Relaxed structures: Cmcm ScGe(010) on P42/mbc PdSe(001)

9 cells of ScGe(010) on 1 of PdSe(001), with [100] along [100]; the film is strained by +3.3% and −3.1% in the plane and +0.4% along its normal. The learned potential PET-MAD placed the film on the substrate, for up to three pairs of terminations. DFT then relaxed up to 6 Å on each side of the interface, with the rest of the substrate held and the rest of the film rigid, and the same atoms of each slab alone.

The interface (54 Ge, 84 Pd, 54 Sc and 84 Se atoms), relaxed in r2SCAN+rVV10:
276
Lattice="11.6486 0 0 0 11.6486 0 0 0 51.2" pbc="T T F"
Pd 10.362 0.346 6.739
Pd 1.305 11.258 6.753
Pd 8.45 2.613 7.104
Pd 3.193 8.982 7.116
Se 1.117 4.652 7.828
Se 10.528 6.954 7.837
Se 2.097 1.542 7.899
Se 7.827 4.783 7.859
Se 3.822 6.82 7.88
Se 9.543 10.087 7.901
Se 6.909 1.041 8.04
Se 4.728 10.583 8.016
Se 4.578 3.84 8.147
Pd 10.295 4.548 8.094
Pd 1.351 7.054 8.109
Se 7.072 7.784 8.146
Pd 4.485 1.405 8.209
Pd 7.15 10.222 8.19
Se 10.492 2.104 8.286
Se 1.147 9.497 8.293
Pd 2.668 4.202 9.694
Pd 8.984 7.452 9.697
Pd 8.55 1.649 9.796
Pd 6.356 4.334 9.778
Pd 5.296 7.303 9.786
Pd 3.091 9.992 9.787
Pd 0.622 1.546 9.865
Pd 11.021 10.093 9.866
Se 4.518 3.783 11.318
Se 7.135 7.867 11.32
Se 10.388 2.063 11.398
Se 1.26 9.584 11.398
Se 6.963 1.124 11.528
Pd 4.521 1.325 11.495
Pd 10.325 4.515 11.541
Se 1.119 4.692 11.498
Se 10.53 6.956 11.501
Pd 1.322 7.13 11.538
Pd 7.124 10.322 11.503
Se 4.683 10.523 11.517
Se 2.105 1.283 11.745
Se 7.883 4.546 11.709
Se 3.765 7.102 11.711
Se 9.54 10.367 11.747
Pd 10.135 0.525 13.279
Pd 7.484 2.697 13.279
Pd 1.66 3.127 13.279
Pd 4.311 5.299 13.279
Pd 7.338 6.35 13.279
Pd 9.989 8.522 13.279
Pd 4.165 8.951 13.279
Pd 1.513 11.123 13.279
Se 2.063 1.281 14.86
Se 7.888 4.544 14.86
Se 3.761 7.105 14.86
Se 9.585 10.368 14.86
Se 6.948 1.124 15.036
Pd 4.51 1.314 15.036
Pd 10.335 4.51 15.036
Se 1.124 4.7 15.036
Se 10.525 6.948 15.036
Pd 1.314 7.138 15.036
Pd 7.138 10.335 15.036
Se 4.7 10.525 15.036
Se 10.368 2.063 15.211
Se 4.544 3.761 15.211
Se 7.105 7.888 15.211
Se 1.281 9.585 15.211
Pd 0.525 1.513 16.792
Pd 8.522 1.66 16.792
Pd 2.697 4.165 16.792
Pd 6.35 4.311 16.792
Pd 5.299 7.338 16.792
Pd 8.951 7.484 16.792
Pd 3.127 9.989 16.792
Pd 11.123 10.135 16.792
Se 10.368 2.063 18.373
Se 4.544 3.761 18.373
Se 7.105 7.888 18.373
Se 1.281 9.585 18.373
Se 6.948 1.124 18.548
Pd 4.51 1.314 18.548
Pd 10.335 4.51 18.548
Se 1.124 4.7 18.548
Se 10.525 6.948 18.548
Pd 1.314 7.138 18.548
Pd 7.138 10.335 18.548
Se 4.7 10.525 18.548
Se 2.063 1.281 18.724
Se 7.888 4.544 18.724
Se 3.761 7.105 18.724
Se 9.585 10.368 18.724
Pd 10.135 0.525 20.305
Pd 7.484 2.697 20.305
Pd 1.66 3.127 20.305
Pd 4.311 5.299 20.305
Pd 7.338 6.35 20.305
Pd 9.989 8.522 20.305
Pd 4.165 8.951 20.305
Pd 1.513 11.123 20.305
Se 2.063 1.281 21.886
Se 7.888 4.544 21.886
Se 3.761 7.105 21.886
Se 9.585 10.368 21.886
Se 6.948 1.124 22.061
Pd 4.51 1.314 22.061
Pd 10.335 4.51 22.061
Se 1.124 4.7 22.061
Se 10.525 6.948 22.061
Pd 1.314 7.138 22.061
Pd 7.138 10.335 22.061
Se 4.7 10.525 22.061
Se 10.368 2.063 22.236
Se 4.544 3.761 22.236
Se 7.105 7.888 22.236
Se 1.281 9.585 22.236
Pd 0.525 1.513 23.817
Pd 8.522 1.66 23.817
Pd 2.697 4.165 23.817
Pd 6.35 4.311 23.817
Pd 5.299 7.338 23.817
Pd 8.951 7.484 23.817
Pd 3.127 9.989 23.817
Pd 11.123 10.135 23.817
Se 10.367 2.097 25.324
Se 4.557 3.783 25.388
Se 7.104 7.801 25.404
Se 1.276 9.689 25.42
Se 6.978 1.053 25.598
Pd 4.551 1.327 25.579
Pd 10.335 4.551 25.573
Se 1.121 4.789 25.562
Pd 1.291 7.23 25.607
Pd 7.137 10.254 25.642
Se 4.703 10.523 25.564
Se 2.122 1.421 25.714
Se 7.89 4.43 25.71
Se 10.501 7.008 25.668
Se 3.739 7.169 25.726
Se 9.578 10.312 25.769
Pd 10.054 0.593 27.22
Pd 7.583 2.597 27.347
Pd 1.789 3.275 27.326
Pd 4.27 5.359 27.276
Pd 7.33 6.205 27.275
Pd 4.12 8.989 27.332
Pd 1.544 11.333 27.296
Pd 10.083 8.603 27.489
Se 11.034 2.407 28.586
Se 2.25 1.448 28.915
Se 8.068 4.391 28.93
Pd 10.46 4.712 28.915
Pd 7.124 10.441 28.891
Se 3.714 7.118 28.96
Pd 1.211 7.331 29.029
Se 7.465 7.887 29.04
Se 9.529 10.518 28.978
Pd 4.66 1.456 29.084
Se 0.823 9.884 29.112
Se 4.634 10.679 29.06
Se 4.549 3.898 29.229
Se 1.232 4.857 29.177
Se 7.175 1.263 29.338
Se 10.41 7.083 29.46
Pd 6.207 5.724 30.125
Pd 9.988 1.025 30.28
Pd 5.539 8.559 30.295
Pd 2.834 9.249 30.302
Sc 0.332 3.121 31.19
Sc 8.129 3.157 31.475
Sc 8.229 7.111 31.539
Sc 8.132 10.95 31.552
Sc 0.409 10.953 31.576
Sc 4.296 3.205 31.69
Sc 0.379 7.068 31.7
Sc 4.165 6.947 31.806
Sc 4.306 11.007 31.764
Ge 10.098 4.994 32.228
Ge 2.299 1.277 32.289
Ge 2.258 5.053 32.343
Ge 10.114 9.077 32.307
Ge 6.228 1.252 32.364
Ge 6.247 5.115 32.48
Ge 10.103 1.232 32.592
Ge 2.298 8.977 32.601
Ge 6.259 9.024 32.553
Ge 2.307 3.166 34.103
Ge 6.23 3.167 34.138
Ge 10.083 3.217 34.1
Ge 10.094 7.066 34.074
Ge 10.089 10.902 34.133
Ge 2.325 10.984 34.133
Ge 2.331 7.001 34.175
Ge 6.202 7.044 34.156
Ge 6.204 10.97 34.159
Sc 0.387 1.248 34.605
Sc 8.149 1.242 34.614
Sc 4.258 1.269 34.613
Sc 0.364 5.098 34.583
Sc 4.262 5.067 34.626
Sc 8.179 5.126 34.59
Sc 0.366 8.986 34.635
Sc 8.174 8.991 34.621
Sc 4.266 9.001 34.666
Sc 2.326 3.173 36.882
Sc 6.209 3.173 36.882
Sc 10.092 3.173 36.882
Sc 2.326 7.056 36.882
Sc 6.209 7.056 36.882
Sc 10.092 7.056 36.882
Sc 2.326 10.939 36.882
Sc 6.209 10.939 36.882
Sc 10.092 10.939 36.882
Ge 0.384 1.233 37.372
Ge 4.267 1.233 37.372
Ge 8.15 1.233 37.372
Ge 0.384 5.115 37.372
Ge 4.267 5.115 37.372
Ge 8.15 5.115 37.372
Ge 0.384 8.998 37.372
Ge 4.267 8.998 37.372
Ge 8.15 8.998 37.372
Ge 0.383 3.172 39.181
Ge 4.266 3.172 39.181
Ge 8.149 3.172 39.181
Ge 0.383 7.055 39.181
Ge 4.266 7.055 39.181
Ge 8.149 7.055 39.181
Ge 0.383 10.938 39.181
Ge 4.266 10.938 39.181
Ge 8.149 10.938 39.181
Sc 2.325 1.231 39.669
Sc 6.208 1.231 39.669
Sc 10.091 1.231 39.669
Sc 2.325 5.114 39.669
Sc 6.208 5.114 39.669
Sc 10.091 5.114 39.669
Sc 2.325 8.997 39.669
Sc 6.208 8.997 39.669
Sc 10.091 8.997 39.669
Sc 0.386 3.169 41.929
Sc 4.269 3.169 41.929
Sc 8.152 3.169 41.929
Sc 0.386 7.052 41.929
Sc 4.269 7.052 41.929
Sc 8.152 7.052 41.929
Sc 0.386 10.935 41.929
Sc 4.269 10.935 41.929
Sc 8.152 10.935 41.929
Ge 2.325 1.23 42.401
Ge 6.208 1.23 42.401
Ge 10.091 1.23 42.401
Ge 2.325 5.113 42.401
Ge 6.208 5.113 42.401
Ge 10.091 5.113 42.401
Ge 2.325 8.996 42.401
Ge 6.208 8.996 42.401
Ge 10.091 8.996 42.401
Ge 2.327 3.168 44.318
Ge 6.21 3.168 44.318
Ge 10.093 3.168 44.318
Ge 2.327 7.051 44.318
Ge 6.21 7.051 44.318
Ge 10.093 7.051 44.318
Ge 2.327 10.934 44.318
Ge 6.21 10.934 44.318
Ge 10.093 10.934 44.318
Sc 0.384 1.228 44.562
Sc 4.267 1.228 44.562
Sc 8.149 1.228 44.562
Sc 0.384 5.111 44.562
Sc 4.267 5.111 44.562
Sc 8.149 5.111 44.562
Sc 0.384 8.994 44.562
Sc 4.267 8.994 44.562
Sc 8.149 8.994 44.562

The strained slab of Cmcm ScGe(010) alone (54 Ge and 54 Sc atoms), relaxed in r2SCAN+rVV10:
108
Lattice="11.6486 0 0 0 11.6486 0 0 0 25.6" pbc="T T F"
Sc 0.398 3.171 6.5
Sc 4.28 3.171 6.5
Sc 8.164 3.171 6.5
Sc 0.398 7.053 6.5
Sc 4.281 7.054 6.5
Sc 8.164 7.054 6.5
Sc 0.398 10.936 6.499
Sc 4.281 10.936 6.5
Sc 8.164 10.937 6.499
Ge 2.339 1.229 6.727
Ge 6.222 1.229 6.729
Ge 10.105 1.229 6.729
Ge 2.34 5.112 6.728
Ge 6.222 5.112 6.729
Ge 10.105 5.112 6.729
Ge 2.339 8.995 6.729
Ge 6.223 8.995 6.728
Ge 10.105 8.995 6.727
Ge 2.339 3.171 8.676
Ge 6.222 3.171 8.676
Ge 10.105 3.171 8.676
Ge 2.34 7.054 8.676
Ge 6.222 7.054 8.676
Ge 10.105 7.053 8.676
Ge 2.339 10.936 8.676
Ge 6.222 10.937 8.676
Ge 10.105 10.937 8.676
Sc 0.398 1.23 9.135
Sc 4.28 1.229 9.135
Sc 8.164 1.229 9.135
Sc 0.398 5.112 9.135
Sc 4.281 5.112 9.135
Sc 8.164 5.112 9.135
Sc 0.398 8.995 9.135
Sc 4.281 8.995 9.135
Sc 8.164 8.995 9.135
Sc 2.339 3.172 11.41
Sc 6.222 3.172 11.41
Sc 10.105 3.172 11.41
Sc 2.339 7.055 11.41
Sc 6.222 7.055 11.41
Sc 10.105 7.055 11.41
Sc 2.339 10.937 11.41
Sc 6.222 10.937 11.41
Sc 10.105 10.937 11.41
Ge 0.397 1.231 11.9
Ge 4.28 1.231 11.9
Ge 8.163 1.231 11.9
Ge 0.397 5.114 11.9
Ge 4.28 5.114 11.9
Ge 8.163 5.114 11.9
Ge 0.397 8.997 11.9
Ge 4.28 8.997 11.9
Ge 8.163 8.997 11.9
Ge 0.396 3.171 13.708
Ge 4.279 3.171 13.708
Ge 8.162 3.171 13.708
Ge 0.396 7.054 13.708
Ge 4.279 7.054 13.708
Ge 8.162 7.054 13.708
Ge 0.396 10.937 13.708
Ge 4.279 10.937 13.708
Ge 8.162 10.937 13.708
Sc 2.338 1.23 14.197
Sc 6.221 1.23 14.197
Sc 10.104 1.23 14.197
Sc 2.338 5.113 14.197
Sc 6.221 5.113 14.197
Sc 10.104 5.113 14.197
Sc 2.338 8.996 14.197
Sc 6.221 8.996 14.197
Sc 10.104 8.996 14.197
Sc 0.399 3.168 16.457
Sc 4.282 3.168 16.457
Sc 8.165 3.168 16.457
Sc 0.399 7.051 16.457
Sc 4.282 7.051 16.457
Sc 8.165 7.051 16.457
Sc 0.399 10.933 16.457
Sc 4.282 10.933 16.457
Sc 8.165 10.933 16.457
Ge 2.338 1.229 16.929
Ge 6.221 1.229 16.929
Ge 10.104 1.229 16.929
Ge 2.338 5.112 16.929
Ge 6.221 5.112 16.929
Ge 10.104 5.112 16.929
Ge 2.338 8.995 16.929
Ge 6.221 8.995 16.929
Ge 10.104 8.995 16.929
Ge 2.34 3.167 18.846
Ge 6.223 3.167 18.846
Ge 10.106 3.167 18.846
Ge 2.34 7.05 18.846
Ge 6.223 7.05 18.846
Ge 10.106 7.05 18.846
Ge 2.34 10.933 18.846
Ge 6.223 10.933 18.846
Ge 10.106 10.933 18.846
Sc 0.397 1.227 19.09
Sc 4.28 1.227 19.09
Sc 8.162 1.227 19.09
Sc 0.397 5.11 19.09
Sc 4.28 5.11 19.09
Sc 8.162 5.11 19.09
Sc 0.397 8.993 19.09
Sc 4.28 8.993 19.09
Sc 8.162 8.993 19.09
